Relaxed point defects in Li4Cs8SbAs3Ge12 (R3)

Each is one defect in a periodic cell, named by the atoms that it adds and removes. Nearby atoms may have rearranged, and its site needn't be the most stable one. Unless it was free, the lattice is the bulk crystal's, which may come from another functional.

As in place of one Ge atom (As7Cs16Ge23Li8Sb2, charge -1), relaxed in r2SCAN:
56
Lattice="-6.8045 -11.7858 0 -13.609 0 0 0 -7.8572 -11.1943" pbc="T T T"
Cs -6.8 -15.742 -10.44
Cs -13.569 -15.756 -9.867
Cs -10.164 -9.871 -9.752
Cs -3.427 -9.797 -9.752
Ge -10.151 -13.824 -9.589
Sb -13.612 -7.808 -9.595
Ge -6.859 -7.844 -9.598
Ge -17.005 -13.73 -9.473
Cs -17.059 -17.6 -8.42
Cs -6.79 -11.926 -8.378
Cs -10.108 -17.598 -8.295
Cs -13.611 -11.804 -8.342
As -19.371 -15.149 -7.156
Li -6.743 -7.906 -6.99
Li -10.167 -13.742 -6.903
Li -17.233 -13.849 -6.79
Li -13.654 -7.765 -6.774
Ge -12.382 -14.978 -6.266
Ge -6.845 -5.374 -6.255
Ge -14.916 -14.955 -6.214
As -10.233 -11.222 -6.057
Ge -8.956 -9.071 -6.092
Ge -11.477 -9.036 -6.069
Ge -7.981 -14.979 -5.981
Ge -16.961 -11.322 -6.028
Ge -15.703 -9.15 -6.025
As -4.605 -9.132 -6.048
Ge -13.555 -5.298 -5.918
Cs -6.715 -11.899 -4.347
Cs -10.256 -5.789 -4.252
Cs -13.509 -11.786 -4.16
Cs -3.279 -5.902 -4.148
Ge -16.982 -9.853 -3.961
Ge -10.183 -9.777 -3.999
Sb -6.769 -3.941 -3.967
As -13.623 -3.881 -3.829
Cs -6.799 -7.916 -3.043
Cs -13.614 -7.727 -2.755
Cs -3.269 -2.065 -2.787
Cs -10.247 -2.002 -2.727
Li -10.304 -9.837 -1.372
Li -13.64 -4.015 -1.361
Li -17.038 -9.689 -1.339
Li -6.774 -3.95 -1.203
Ge -19.176 -11.102 -0.718
Ge -8.105 -11.107 -0.714
Ge -13.626 -1.499 -0.626
Ge -14.93 -11.062 -0.488
As -12.411 -11.09 -0.468
Ge -10.253 -7.323 -0.532
Ge -8.983 -5.161 -0.496
Ge -6.859 -1.458 -0.464
As -16.944 -7.246 -0.396
As -11.477 -5.14 -0.382
Ge -4.573 -5.067 -0.401
Ge -15.676 -5.1 -0.305

As in place of one Ge atom (As7Cs16Ge23Li8Sb2, charge -3), loosely relaxed in r2SCAN:
56
Lattice="-6.8045 -11.7858 0 -13.609 0 0 0 -7.8572 -11.1943" pbc="T T T"
Cs -6.894 -15.952 -10.065
Cs -13.576 -15.802 -9.89
Cs -10.165 -9.898 -9.82
Cs -3.273 -9.93 -9.82
Ge -16.846 -13.652 -9.593
Ge -6.819 -7.895 -9.648
Ge -10.119 -13.884 -9.479
Sb -13.53 -7.924 -9.509
Cs -17.14 -17.628 -8.358
Cs -13.498 -11.778 -8.404
Cs -3.335 -5.976 -8.447
Cs -6.725 -11.966 -8.34
Li -6.769 -7.891 -7.001
As -19.223 -15.011 -6.91
Li -17.086 -13.751 -6.916
Li -13.672 -7.575 -6.811
Li -9.932 -13.737 -6.743
Ge -13.906 -5.148 -6.486
Ge -14.808 -14.916 -6.322
Ge -6.761 -5.345 -6.323
Ge -12.257 -14.972 -6.203
As -10.235 -11.129 -6.067
Ge -11.559 -8.955 -6.078
As -4.551 -9.041 -6.073
Ge -9.032 -8.928 -6.077
Ge -16.924 -11.234 -6.034
Ge -15.644 -9.055 -6.03
Ge -7.71 -14.726 -5.572
Cs -6.769 -11.497 -4.286
Cs -3.109 -5.732 -4.312
Cs -10.703 -5.472 -4.304
Cs -13.528 -11.795 -4.245
Ge -16.943 -9.752 -3.973
Ge -10.25 -9.68 -4.001
Sb -6.845 -3.978 -4.006
As -13.67 -3.117 -3.247
Cs -17.089 -13.651 -2.893
Cs -10.18 -13.708 -2.794
Cs -13.575 -7.855 -2.796
Cs -6.828 -7.801 -2.825
Li -10.153 -9.898 -1.363
Li -17.157 -9.833 -1.342
Li -6.802 -3.988 -1.213
Li -13.623 -4.279 -1.111
Ge -13.664 -1.767 -1.013
Ge -19.152 -11.366 -0.692
Ge -15.759 -5.514 -0.708
Ge -8.073 -11.338 -0.621
Ge -14.924 -11.092 -0.52
As -12.397 -11.105 -0.533
Ge -4.621 -5.2 -0.453
Ge -6.843 -1.485 -0.523
Ge -10.19 -7.42 -0.404
Ge -8.905 -5.265 -0.386
As -11.395 -5.225 -0.318
As -17.215 -7.485 -0.208

As in place of one Ge atom (As7Cs16Ge23Li8Sb2, charge -2, atomic moments summing to 0.4 μB), loosely relaxed in r2SCAN:
56
Lattice="-6.8045 -11.7858 0 -13.609 0 0 0 -7.8572 -11.1943" pbc="T T T"
Cs -6.847 -15.958 -10.183
Cs -13.575 -15.785 -9.866
Cs -10.199 -9.894 -9.818
Cs -3.354 -9.895 -9.826
Sb -13.585 -7.919 -9.552
Ge -6.847 -7.856 -9.626
Ge -10.093 -13.875 -9.503
Ge -16.948 -13.707 -9.544
Cs -13.574 -11.778 -8.457
Cs -17.137 -17.634 -8.393
Cs -6.758 -11.939 -8.349
Cs -3.282 -5.912 -8.339
As -19.303 -15.087 -6.982
Li -6.752 -7.879 -6.994
Li -17.137 -13.789 -6.88
Li -13.653 -7.649 -6.861
Li -10.011 -13.706 -6.79
Ge -14.84 -14.918 -6.27
Ge -6.79 -5.344 -6.293
Ge -12.292 -14.963 -6.242
Ge -16.951 -11.242 -6.052
As -10.25 -11.12 -6.067
Ge -15.651 -9.089 -6.072
As -4.554 -9.033 -6.086
Ge -11.528 -8.949 -6.063
Ge -9.006 -8.944 -6.075
Ge -13.722 -5.231 -6.141
Ge -7.797 -14.772 -5.639
Cs -6.754 -11.508 -4.317
Cs -13.508 -11.782 -4.246
Cs -3.17 -5.807 -4.188
Cs -10.445 -5.598 -4.23
Ge -16.936 -9.757 -3.995
Ge -10.225 -9.689 -3.992
Sb -6.781 -3.943 -3.991
As -13.566 -3.103 -3.377
Cs -6.809 -7.811 -2.882
Cs -17.008 -13.653 -2.823
Cs -13.586 -7.863 -2.754
Cs -3.351 -1.971 -2.793
Li -10.184 -9.905 -1.353
Li -17.163 -9.821 -1.37
Li -13.6 -4.275 -1.245
Li -6.81 -3.956 -1.216
Ge -13.67 -1.757 -1.027
Ge -19.19 -11.339 -0.719
Ge -8.106 -11.342 -0.672
Ge -14.935 -11.065 -0.509
As -12.411 -11.092 -0.509
Ge -15.756 -5.35 -0.537
Ge -6.859 -1.461 -0.493
Ge -10.179 -7.416 -0.423
Ge -8.925 -5.243 -0.425
Ge -4.644 -5.179 -0.438
As -17.127 -7.419 -0.306
As -11.415 -5.238 -0.317

As in place of one Ge atom (As13Cs32Ge47Li16Sb4, charge +1), relaxed in r2SCAN:
112
Lattice="0 15.7144 5.5972 13.609 -7.8572 5.5972 13.609 7.8572 -5.5972" pbc="T T T"
Cs 17.056 5.803 -4.131
Cs 13.652 11.87 -4.129
Sb 13.594 7.845 -3.998
Cs 6.759 3.904 -2.735
Cs 13.64 3.866 -2.749
Cs 20.443 3.921 -2.745
Cs 10.162 9.867 -2.75
Cs 17.06 9.856 -2.742
Cs 13.623 15.744 -2.747
Li 17.035 2.044 -1.388
Li 6.878 7.807 -1.392
Li 16.948 13.722 -1.391
Li 13.651 7.879 -1.155
Ge 11.521 6.573 -0.562
Ge 5.456 0.688 -0.477
As 7.973 0.72 -0.493
Ge 19.149 0.733 -0.512
As 21.672 0.679 -0.471
Ge 10.248 4.398 -0.509
Ge 23.877 4.402 -0.482
As 3.376 4.475 -0.467
As 17.029 4.493 -0.482
Ge 4.685 6.631 -0.509
As 9.015 6.601 -0.495
Ge 15.799 6.674 -0.499
Ge 18.316 6.662 -0.498
Ge 13.564 10.339 -0.502
Ge 12.313 12.524 -0.495
As 14.834 12.498 -0.48
Ge 17.054 16.193 -0.5
As 10.26 16.315 -0.499
As 15.828 18.395 -0.471
Ge 11.497 18.512 -0.478
Cs 6.819 3.935 1.32
Cs 20.416 3.942 1.317
Cs 13.619 15.71 1.315
Cs 10.153 -1.925 1.423
Cs 13.668 3.964 1.442
Cs 10.227 9.777 1.44
Cs 23.834 9.759 1.426
Cs 16.967 9.851 1.444
Cs 6.866 15.746 1.429
Cs 23.697 -1.968 1.467
Ge 10.285 5.869 1.543
Ge 6.749 0.009 1.584
Sb 13.612 0.006 1.604
Ge 20.372 0.015 1.576
Ge 3.448 5.932 1.58
Ge 17.057 5.943 1.57
Ge 23.849 5.856 1.583
Sb 6.81 11.788 1.604
Ge 13.568 11.795 1.571
Sb 20.414 11.786 1.597
Ge 17.052 17.625 1.582
Ge 10.255 17.727 1.578
Cs 10.198 1.972 2.813
Cs 17.035 1.984 2.811
Cs 6.824 7.845 2.809
Cs 20.436 7.841 2.813
Cs 13.624 7.864 2.825
Cs 10.229 13.77 2.808
Cs 16.999 13.763 2.809
Li 17.055 -5.786 4.194
Li 6.896 -0.049 4.208
Li 16.945 5.858 4.2
Li 10.228 5.981 4.187
Li 23.832 5.994 4.21
Li 0.116 11.663 4.165
Li 13.694 11.741 4.199
Li 10.127 17.634 4.208
Li 23.691 17.707 4.164
Li 13.623 0.008 4.354
Li 6.824 11.784 4.354
Li 20.415 11.781 4.357
Ge 6.813 2.463 4.929
Ge 20.414 2.465 4.937
Ge 5.551 4.667 4.926
Ge 8.088 4.658 4.934
Ge 19.156 4.669 4.936
Ge 21.692 4.665 4.938
Ge 13.612 14.245 4.941
Ge 12.35 16.447 4.934
Ge 14.891 16.437 4.937
As 9.018 -1.271 5.112
Ge 11.523 -1.269 5.121
Ge 15.776 -1.185 5.122
Ge 13.571 2.467 5.131
Ge 12.312 4.648 5.086
As 14.833 4.632 5.111
Ge 17.049 8.325 5.104
As 10.222 8.425 5.109
Ge 4.725 10.507 5.121
As 15.804 10.518 5.124
Ge 8.985 10.604 5.134
Ge 11.503 10.598 5.084
Ge 22.586 10.609 5.115
Ge 6.754 14.243 5.123
Ge 20.372 14.248 5.113
Ge 18.309 10.508 5.166
Cs 13.603 7.852 6.87
Cs 16.973 1.978 7.016
Cs 6.85 7.898 7.021
Cs 17.024 13.708 7.024
Ge 13.564 3.967 7.172
Ge 16.994 9.744 7.194
Ge 10.288 9.859 7.169
Cs 10.185 5.891 8.343
Cs 17.023 5.871 8.378
Cs 13.614 11.804 8.379
Ge 13.574 6.372 10.53
Ge 12.309 8.561 10.538
As 14.829 8.559 10.551

Sb in place of one Ge atom (As12Cs32Ge47Li16Sb5, charge +1), relaxed in r2SCAN:
112
Lattice="0 15.7144 5.5972 13.609 -7.8572 5.5972 13.609 7.8572 -5.5972" pbc="T T T"
Cs 17.078 5.783 -4.114
Cs 13.642 11.89 -4.117
Sb 13.544 7.805 -3.958
Cs 6.816 3.927 -2.758
Cs 20.443 3.918 -2.75
Cs 17.07 9.86 -2.737
Cs 13.613 15.737 -2.749
Li 17.028 2.047 -1.383
Li 6.875 7.812 -1.385
Li 16.942 13.719 -1.375
Li 13.637 7.872 -1.147
Ge 5.502 0.705 -0.488
As 8.02 0.695 -0.475
Ge 19.126 0.721 -0.496
As 21.651 0.683 -0.468
Ge 10.245 4.401 -0.502
Ge 23.861 4.411 -0.485
As 3.379 4.511 -0.454
As 17.026 4.492 -0.472
As 9.008 6.601 -0.488
Ge 11.514 6.577 -0.523
As 22.615 6.596 -0.476
Ge 4.678 6.672 -0.489
Ge 15.793 6.672 -0.482
Ge 18.31 6.663 -0.487
Ge 13.557 10.335 -0.486
Ge 12.303 12.518 -0.488
As 14.824 12.496 -0.475
Ge 17.055 16.187 -0.494
As 10.226 16.299 -0.479
As 15.825 18.387 -0.465
Ge 11.489 18.478 -0.482
Cs 6.811 3.94 1.319
Cs 20.412 3.937 1.321
Cs 13.614 15.716 1.321
Cs 10.159 -1.925 1.419
Cs 13.664 3.957 1.428
Cs 10.214 9.78 1.43
Cs 23.821 9.769 1.424
Cs 16.971 9.853 1.426
Cs 6.864 15.74 1.422
Cs 23.674 -1.986 1.473
Ge 6.758 0.007 1.586
Sb 13.62 0.009 1.599
Ge 20.365 0.007 1.584
Ge 10.253 5.859 1.562
Ge 17.058 5.938 1.583
Ge 23.84 5.857 1.587
Ge 3.439 5.958 1.595
Sb 6.824 11.78 1.597
Ge 13.558 11.798 1.581
Sb 20.416 11.779 1.599
Ge 17.052 17.622 1.588
Ge 10.247 17.727 1.587
Cs 10.194 1.965 2.808
Cs 17.032 1.985 2.809
Cs 23.756 2.002 2.844
Cs 6.822 7.845 2.81
Cs 20.436 7.837 2.804
Cs 13.617 7.86 2.811
Cs 10.228 13.771 2.808
Cs 16.997 13.756 2.804
Cs 13.634 19.57 2.843
Li 17.26 -5.651 4.121
Li 6.885 -0.044 4.213
Li 16.94 5.85 4.208
Li 10.217 5.983 4.198
Li 23.824 5.99 4.213
Li 0.098 11.643 4.172
Li 13.684 11.745 4.207
Li 10.135 17.642 4.214
Li 23.672 17.709 4.172
Li 13.608 0.009 4.349
Li 6.814 11.785 4.349
Li 20.414 11.784 4.354
Ge 6.81 2.466 4.929
Ge 20.409 2.465 4.927
Ge 5.548 4.671 4.936
Ge 8.085 4.659 4.933
Ge 19.154 4.669 4.94
Ge 21.69 4.662 4.927
Ge 13.608 14.251 4.935
Ge 14.89 16.44 4.929
Ge 12.349 16.452 4.935
Ge 27.089 14.174 4.973
Ge 11.511 -1.264 5.125
Ge 15.768 -1.162 5.13
Ge 13.558 2.464 5.124
Ge 12.301 4.646 5.091
As 14.823 4.628 5.11
Ge 17.044 8.324 5.087
As 10.211 8.428 5.111
Ge 4.721 10.503 5.123
As 15.805 10.524 5.117
Ge 18.311 10.5 5.129
Ge 8.974 10.608 5.127
Ge 11.491 10.601 5.09
Ge 22.579 10.607 5.122
Ge 6.761 14.242 5.123
Ge 20.365 14.244 5.118
Cs 13.581 7.845 6.821
Cs 16.973 1.982 7.016
Cs 6.851 7.889 7.018
Cs 17.02 13.713 7.02
Ge 13.556 3.956 7.172
Ge 17.006 9.742 7.173
Ge 10.266 9.862 7.172
Cs 17.051 5.827 8.344
Cs 10.169 5.881 8.34
Cs 13.601 11.838 8.356
Sb 14.955 8.596 10.502
Ge 12.246 8.531 10.573

Ge in place of one Sb atom (As12Cs32Ge49Li16Sb3, charge -1), relaxed in r2SCAN:
112
Lattice="0 15.7144 5.5972 13.609 -7.8572 5.5972 13.609 7.8572 -5.5972" pbc="T T T"
Cs 16.903 5.918 -4.169
Cs 10.252 5.98 -4.186
Cs 13.638 11.695 -4.174
Ge 13.614 7.855 -4.048
Cs 6.836 3.948 -2.776
Cs 20.385 3.946 -2.777
Cs 13.619 3.995 -2.836
Cs 10.266 9.775 -2.839
Cs 16.95 9.791 -2.833
Cs 13.61 15.678 -2.776
Li 13.612 7.858 -1.501
Li 17.02 2.055 -1.4
Li 6.883 7.806 -1.4
Li 16.932 13.708 -1.396
Ge 1.278 0.725 -0.516
Ge 5.495 0.727 -0.511
As 8.022 0.697 -0.487
Ge 19.108 0.715 -0.51
As 21.629 0.706 -0.496
Ge 10.255 4.412 -0.505
Ge 23.84 4.388 -0.51
As 3.415 4.489 -0.495
As 17.007 4.5 -0.483
As 9.007 6.595 -0.484
Ge 11.523 6.603 -0.473
As 22.606 6.592 -0.488
Ge 4.684 6.668 -0.507
Ge 15.745 6.676 -0.47
Ge 18.274 6.674 -0.505
Ge 13.569 10.29 -0.473
Ge 12.303 12.48 -0.504
As 14.818 12.475 -0.484
Ge 17.046 16.183 -0.508
As 10.206 16.274 -0.486
Ge 11.5 18.444 -0.512
As 15.796 18.372 -0.497
Ge 13.605 22.103 -0.515
Cs 6.772 3.931 1.321
Cs 20.399 3.931 1.319
Cs 13.588 15.734 1.319
Cs 17.007 -2.012 1.441
Cs 10.14 -1.941 1.429
Cs 13.639 3.968 1.429
Cs 10.207 9.782 1.43
Cs 16.946 9.848 1.419
Cs 23.816 9.777 1.443
Cs 6.839 15.757 1.44
Ge 6.743 0.014 1.57
Sb 13.617 -0.013 1.593
Ge 20.369 0.013 1.566
Ge 23.833 5.829 1.57
Ge 3.444 5.925 1.569
Ge 10.234 5.85 1.578
Ge 17.039 5.94 1.579
Sb 6.806 11.785 1.594
Ge 13.558 11.781 1.578
Sb 20.43 11.784 1.594
Ge 17.021 17.632 1.567
Ge 10.256 17.724 1.571
Cs 10.186 1.968 2.797
Cs 17.021 1.98 2.797
Cs 6.818 7.84 2.797
Cs 20.417 7.838 2.795
Cs 16.991 13.748 2.798
Cs 10.224 13.759 2.799
Cs 13.608 7.859 2.878
Cs 3.303 13.797 2.876
Li 16.944 -5.854 4.214
Li 6.866 -0.053 4.201
Li 16.932 5.857 4.208
Li 10.218 5.977 4.204
Li 23.832 5.969 4.2
Li 13.681 11.734 4.204
Li 0.071 11.825 4.214
Li 23.821 17.597 4.215
Li 10.133 17.653 4.203
Li 13.609 -0.012 4.347
Li 6.8 11.789 4.348
Li 20.423 11.786 4.348
Ge 6.797 2.459 4.925
Ge 20.417 2.459 4.925
Ge 21.694 4.649 4.924
Ge 5.539 4.66 4.927
Ge 8.08 4.652 4.919
Ge 19.153 4.663 4.921
Ge 13.608 14.249 4.916
Ge 14.884 16.446 4.924
Ge 12.348 16.455 4.927
Ge 12.348 -7.12 5.083
Ge 11.507 -1.292 5.113
Ge 15.772 -1.196 5.117
Ge 13.554 2.45 5.093
Ge 12.3 4.641 5.106
As 14.817 4.619 5.112
Ge 17.043 8.328 5.106
As 10.208 8.426 5.114
Ge 4.694 10.513 5.111
As 15.809 10.522 5.115
Ge 18.317 10.509 5.094
Ge 8.964 10.603 5.093
Ge 11.487 10.594 5.104
Ge 22.588 10.606 5.116
Ge 20.373 14.248 5.11
Ge 6.744 14.25 5.113
Cs 16.941 1.997 7.026
Cs 6.849 7.896 7.035
Cs 13.59 7.865 7.107
Ge 13.559 3.9 7.17
Ge 17.057 9.79 7.17
Ge 10.214 9.878 7.169
Cs 10.306 5.953 8.474
Cs 13.617 11.668 8.468

Ge in place of one As atom (As11Cs32Ge49Li16Sb4, charge -1), relaxed in r2SCAN:
112
Lattice="0 15.7144 5.5972 13.609 -7.8572 5.5972 13.609 7.8572 -5.5972" pbc="T T T"
Cs 17.003 5.85 -4.163
Sb 13.613 7.862 -4.001
Cs 20.414 3.934 -2.753
Cs 13.559 15.736 -2.717
Li 17.004 2.062 -1.392
Li 6.873 7.801 -1.391
Li 16.925 13.723 -1.38
Li 13.619 19.601 -1.345
Li 13.608 7.849 -1.245
Ge 5.5 0.725 -0.492
As 8.021 0.708 -0.471
As 21.609 0.715 -0.481
Ge 19.089 0.754 -0.492
Ge 10.234 4.407 -0.451
As 3.402 4.501 -0.472
As 17.011 4.501 -0.472
As 9.001 6.605 -0.458
Ge 11.505 6.585 -0.459
As 22.609 6.594 -0.477
Ge 4.681 6.669 -0.491
Ge 15.771 6.678 -0.47
Ge 18.292 6.671 -0.49
Ge 13.577 10.297 -0.467
Ge 12.293 12.47 -0.507
As 14.814 12.479 -0.482
Ge 10.214 16.23 -0.497
Ge 17.036 16.198 -0.496
Ge 11.487 18.428 -0.502
As 15.804 18.396 -0.482
Cs 6.798 3.94 1.317
Cs 20.406 3.949 1.328
Cs 13.551 15.741 1.305
Cs 17.019 -2.007 1.434
Cs 10.158 -1.925 1.415
Cs 0.042 3.972 1.438
Cs 13.648 3.96 1.429
Cs 10.204 9.79 1.436
Cs 16.972 9.851 1.431
Cs 6.902 15.765 1.401
Cs 23.818 9.775 1.507
Ge 6.751 0.016 1.588
Sb 13.614 0.002 1.607
Ge 20.348 0.02 1.577
Ge 23.836 5.816 1.575
Ge 3.434 5.943 1.587
Ge 10.226 5.873 1.61
Ge 17.05 5.944 1.587
Sb 6.808 11.785 1.596
Ge 13.551 11.791 1.579
Sb 20.41 11.794 1.609
Ge 17.027 17.641 1.579
Ge 10.238 17.683 1.577
Cs 13.617 -3.937 2.811
Cs 23.795 1.941 2.799
Cs 3.415 1.988 2.813
Cs 10.188 1.972 2.837
Cs 17.022 1.987 2.811
Cs 6.815 7.845 2.808
Cs 13.608 7.866 2.842
Cs 20.474 7.862 2.848
Cs 10.216 13.817 2.763
Cs 16.972 13.768 2.803
Cs 6.872 19.625 2.793
Cs 13.546 19.611 2.756
Cs 23.83 13.713 2.878
Li 17.03 -5.794 4.204
Li 6.877 -0.041 4.216
Li 16.936 5.867 4.216
Li 10.212 5.984 4.227
Li 23.815 5.988 4.217
Li 13.675 11.748 4.206
Li 23.737 17.642 4.212
Li 10.127 17.682 4.153
Li 13.605 0.008 4.362
Li 6.804 11.795 4.351
Li 20.47 11.793 4.393
Ge 20.379 2.442 4.936
Ge 6.796 2.472 4.938
Ge 21.686 4.621 4.914
Ge 5.532 4.675 4.939
Ge 8.071 4.665 4.937
Ge 19.147 4.663 4.93
Ge 13.591 14.262 4.927
Ge 14.87 16.453 4.93
Ge 12.33 16.466 4.953
Ge 10.237 -3.458 5.074
Ge 11.505 -1.279 5.124
Ge 15.768 -1.179 5.13
Ge 13.556 2.47 5.136
As 14.82 4.637 5.116
Ge 12.299 4.652 5.118
Ge 17.05 8.344 5.097
As 10.206 8.431 5.126
Ge 4.704 10.517 5.122
As 15.798 10.533 5.12
Ge 18.312 10.53 5.113
Ge 8.966 10.61 5.124
Ge 11.484 10.603 5.104
Ge 22.567 10.564 5.107
Ge 6.757 14.256 5.124
Ge 20.328 14.273 5.105
Cs 13.597 7.868 6.927
Cs 16.946 1.991 7.034
Cs 6.85 7.889 7.033
Cs 23.778 13.68 6.983
Ge 13.567 3.95 7.193
Ge 17.038 9.784 7.174
Ge 10.24 9.873 7.183
Cs 17.004 5.909 8.401
Ge 13.64 6.42 10.512
Ge 12.353 8.608 10.529
Ge 14.894 8.626 10.536
